Relaxed structures: Hf3FeN

In Hf3FeN, one Fe atom in 6 was replaced by Al or Ga. All runs used one cell of 30 atoms, in which the atoms and the lattice relaxed.

Hf3FeN (Cmcm), relaxed in r2SCAN:
{"group": "Cmcm", "cell": {"a": 3.219, "b": 11.096, "c": 8.628}, "sites": [["Fe", "4c", 0, 0.2556, 0.75], ["Hf", "4c", 0, 0.0646, 0.25], ["Hf", "8f", 0, 0.3651, 0.0645], ["N", "4a", 0, 0, 0]]}

Hf3FeN (Cmcm), relaxed in PBEsol:
{"group": "Cmcm", "cell": {"a": 3.201, "b": 11.014, "c": 8.55}, "sites": [["Fe", "4c", 0, 0.255, 0.75], ["Hf", "4c", 0, 0.0643, 0.25], ["Hf", "8f", 0, 0.3648, 0.0629], ["N", "4a", 0, 0, 0]]}

Al substituting for Fe in Hf3FeN (Cmcm), 1 in 6, relaxed in r2SCAN:
{"group": "Amm2", "cell": {"a": 8.642, "b": 9.702, "c": 11.176}, "sites": [["Al", "2a", 0, 0, 0.0746], ["Fe", "2b", 0.5, 0, 0.5887], ["Fe", "4d", 0, 0.1689, 0.5776], ["Fe", "4e", 0.5, 0.1664, 0.0884], ["Hf", "2a", 0, 0, 0.399], ["Hf", "2b", 0.5, 0, 0.2689], ["Hf", "4c", 0.1856, 0, 0.6982], ["Hf", "4c", 0.3145, 0, 0.9684], ["Hf", "4d", 0, 0.1755, 0.8884], ["Hf", "4e", 0.5, 0.1645, 0.7711], ["Hf", "8f", 0.1959, 0.1716, 0.2021], ["Hf", "8f", 0.3135, 0.1664, 0.4693], ["N", "4c", 0.2498, 0, 0.3331], ["N", "8f", 0.2507, 0.1668, 0.8331]]}

Al substituting for Fe in Hf3FeN (Cmcm), 1 in 6, relaxed in PBEsol:
{"group": "Amm2", "cell": {"a": 8.584, "b": 9.644, "c": 11.081}, "sites": [["Al", "2a", 0, 0, 0.075], ["Fe", "2b", 0.5, 0, 0.5884], ["Fe", "4d", 0, 0.1695, 0.5779], ["Fe", "4e", 0.5, 0.1664, 0.0884], ["Hf", "2a", 0, 0, 0.3989], ["Hf", "2b", 0.5, 0, 0.2695], ["Hf", "4c", 0.1866, 0, 0.6975], ["Hf", "4c", 0.3133, 0, 0.9683], ["Hf", "4d", 0, 0.1753, 0.8876], ["Hf", "4e", 0.5, 0.1644, 0.7711], ["Hf", "8f", 0.1974, 0.1714, 0.202], ["Hf", "8f", 0.3123, 0.1665, 0.4697], ["N", "4c", 0.2499, 0, 0.3332], ["N", "8f", 0.2511, 0.1665, 0.8334]]}

Ga substituting for Fe in Hf3FeN (Cmcm), 1 in 6, relaxed in r2SCAN:
{"group": "Amm2", "cell": {"a": 8.626, "b": 9.713, "c": 11.157}, "sites": [["Fe", "2b", 0.5, 0, 0.5883], ["Fe", "4d", 0, 0.1671, 0.578], ["Fe", "4e", 0.5, 0.1663, 0.0881], ["Ga", "2a", 0, 0, 0.0746], ["Hf", "2a", 0, 0, 0.3998], ["Hf", "2b", 0.5, 0, 0.2682], ["Hf", "4c", 0.1856, 0, 0.6983], ["Hf", "4c", 0.315, 0, 0.9684], ["Hf", "4d", 0, 0.1748, 0.8898], ["Hf", "4e", 0.5, 0.1642, 0.7711], ["Hf", "8f", 0.1941, 0.1718, 0.2018], ["Hf", "8f", 0.3136, 0.1662, 0.4692], ["N", "4c", 0.249, 0, 0.3321], ["N", "8f", 0.25, 0.1671, 0.8333]]}

Ga substituting for Fe in Hf3FeN (Cmcm), 1 in 6, relaxed in PBEsol:
{"group": "Amm2", "cell": {"a": 8.569, "b": 9.656, "c": 11.058}, "sites": [["Fe", "2b", 0.5, 0, 0.588], ["Fe", "4d", 0, 0.1675, 0.5782], ["Fe", "4e", 0.5, 0.1663, 0.0881], ["Ga", "2a", 0, 0, 0.075], ["Hf", "2a", 0, 0, 0.3996], ["Hf", "2b", 0.5, 0, 0.2686], ["Hf", "4c", 0.1868, 0, 0.6978], ["Hf", "4c", 0.3134, 0, 0.9684], ["Hf", "4d", 0, 0.1747, 0.8893], ["Hf", "4e", 0.5, 0.1642, 0.7711], ["Hf", "8f", 0.1954, 0.1714, 0.2015], ["Hf", "8f", 0.3125, 0.1663, 0.4696], ["N", "4c", 0.2492, 0, 0.3323], ["N", "8f", 0.2504, 0.1668, 0.8336]]}
